Relaxed surfaces of Ag7Se4O16 (C2)

Miller indices refer to the conventional cell with roughly a = 12.9 Å, b = 10.3 Å, c = 6.0 Å, beta = 90.5°. A slab's termination, or an adsorbate's site, needn't be the most stable one. Unless it was free, the lattice is the bulk crystal's, which may come from another functional.

A (010) slab (28 Ag, 64 O and 16 Se atoms, net moment 3 μB), relaxed in r2SCAN with the first 54 atoms held:
108
Lattice="11.7499 0 0 -0.1216 12.6154 0 0 0 24.5342" pbc="T T F"
O 2.198 4.245 5.926
O 8.073 4.245 5.926
O 3.555 8.371 5.926
O 9.43 8.371 5.926
O 0.65 2.037 5.971
O 6.525 2.037 5.971
O 5.103 10.578 5.971
O 10.978 10.578 5.971
Ag 0 0 6.377
Ag 5.875 0 6.377
Ag 2.877 6.308 6.432
Ag 8.752 6.308 6.432
Se 1.562 3.072 6.876
Se 7.437 3.072 6.876
Se 4.192 9.544 6.876
Se 10.067 9.544 6.876
Ag 2.937 0 7.529
Ag 8.812 0 7.529
O 2.798 2.169 7.589
O 8.673 2.169 7.589
O 2.955 10.446 7.589
O 8.83 10.446 7.589
O 0.708 3.752 8.119
O 6.583 3.752 8.119
O 5.045 8.863 8.119
O 10.92 8.863 8.119
O 4.966 0.973 8.731
O 10.841 0.973 8.731
O 3.743 5.308 8.651
O 9.618 5.308 8.651
O 2.011 7.307 8.651
O 7.885 7.307 8.651
O 0.788 11.642 8.731
O 6.663 11.642 8.731
Ag 4.447 3.199 9.05
Ag 10.322 3.199 9.05
Ag 1.306 9.417 9.05
Ag 7.181 9.417 9.05
Se 2.877 6.308 9.637
Se 8.752 6.308 9.637
Se 0 0 9.721
Se 5.875 0 9.721
Ag 1.447 3.17 10.325
Ag 7.322 3.17 10.325
Ag 4.307 9.446 10.325
Ag 10.182 9.446 10.325
O 0.997 0.925 10.655
O 6.872 0.925 10.655
O 1.907 5.414 10.653
O 7.782 5.414 10.653
O 3.847 7.202 10.653
O 9.722 7.202 10.653
O 4.757 11.69 10.655
O 10.632 11.69 10.655
O 5.122 4.081 11.28
O 11.001 4.075 11.277
O 8.107 10.449 11.322
O 2.241 10.451 11.321
O 3.273 2.184 11.543
O 9.142 2.184 11.545
O 0.455 8.492 11.468
O 6.322 8.489 11.479
Ag 5.789 6.256 11.803
Ag 11.662 6.258 11.799
Ag 2.607 12.613 12.018
Ag 8.496 12.608 12.014
Se 4.346 3.119 12.4
Se 10.221 3.116 12.397
Se 1.428 9.465 12.391
Se 7.301 9.462 12.396
Ag 8.931 6.309 13.047
Ag 3.066 6.311 13.054
O 5.392 2.197 13.243
O 11.262 2.188 13.24
O 2.524 8.539 13.228
O 8.405 8.536 13.223
O 3.506 4.096 13.461
O 9.39 4.099 13.46
O 0.588 10.368 13.471
O 6.47 10.357 13.49
O 3.689 11.795 13.94
O 9.585 11.788 13.95
O 0.923 5.513 13.983
O 6.796 5.502 13.984
Ag 4.383 9.647 14.246
Ag 1.4 3.207 14.275
Ag 7.294 3.195 14.299
Ag 10.267 9.64 14.257
O 1.995 1.022 14.392
O 7.876 1.006 14.396
O 4.859 7.328 14.374
O 10.725 7.328 14.369
Se 3.091 0.068 15.186
Se 8.978 0.058 15.19
Se 0.093 6.378 15.172
Se 5.975 6.375 15.174
Ag 4.703 3.133 15.694
Ag 10.559 3.136 15.694
Ag 1.696 9.511 15.703
Ag 7.598 9.499 15.705
O 4.159 1.002 16.018
O 10.036 1.003 16.023
O 1.114 7.363 16
O 7.006 7.354 15.997
O 11.125 5.263 16.145
O 5.256 5.262 16.15
O 2.293 11.578 16.209
O 8.182 11.567 16.213
